Relaxed crystal structures

Ti9C4O2 (P-3c1), relaxed in r2SCAN:
{"group": "P-3c1", "cell": {"a": 5.249, "c": 14.631}, "sites": [["Ti", "6f", 0.3246, 0, 0.25], ["Ti", "12g", 0.0118, 0.3434, 0.5821], ["C", "4d", "1/3", "2/3", 0.1746], ["C", "4d", "1/3", "2/3", 0.4928], ["O", "4c", 0, 0, 0.1623]]}

Ti3PdO (I4/mcm), relaxed in r2SCAN:
{"group": "I4/mcm", "cell": {"a": 5.67, "c": 8.5}, "sites": [["Ti", "4a", 0, 0, 0.25], ["Ti", "8h", 0.203, 0.703, 0], ["Pd", "4b", 0, 0.5, 0.25], ["O", "4c", 0, 0, 0]]}

Ti3O5 (C2/c), relaxed in r2SCAN:
{"group": "C2/c", "cell": {"a": 10.211, "b": 5.04, "c": 7.144, "beta": 111.63}, "sites": [["Ti", "4a", 0, 0, 0], ["Ti", "8f", 0.1307, 0.494, 0.2192], ["O", "4e", 0, 0.1935, 0.25], ["O", "8f", 0.0803, 0.3423, 0.9422], ["O", "8f", 0.1895, 0.1542, 0.6563]]}

Ti3IrO (Cmcm), relaxed in r2SCAN:
{"group": "Cmcm", "cell": {"a": 2.993, "b": 10.837, "c": 8.277}, "sites": [["Ti", "4c", 0, 0.0438, 0.25], ["Ti", "8f", 0, 0.3689, 0.0515], ["Ir", "4c", 0, 0.7458, 0.25], ["O", "4a", 0, 0, 0]]}

Ti4Ni2O (Fd-3m), relaxed in r2SCAN:
{"group": "Fd-3m", "origin": 2, "cell": {"a": 11.285}, "sites": [["Ti", "16c", 0, 0, 0], ["Ti", "48f", 0.4416, 0.125, 0.125], ["Ni", "32e", 0.207, 0.207, 0.207], ["O", "16d", 0.5, 0.5, 0.5]]}

Ti3PdO (Cmcm), relaxed in r2SCAN:
{"group": "Cmcm", "cell": {"a": 3.078, "b": 10.642, "c": 8.323}, "sites": [["Ti", "4c", 0, 0.0445, 0.25], ["Ti", "8f", 0, 0.3739, 0.0492], ["Pd", "4c", 0, 0.7506, 0.25], ["O", "4a", 0, 0, 0]]}
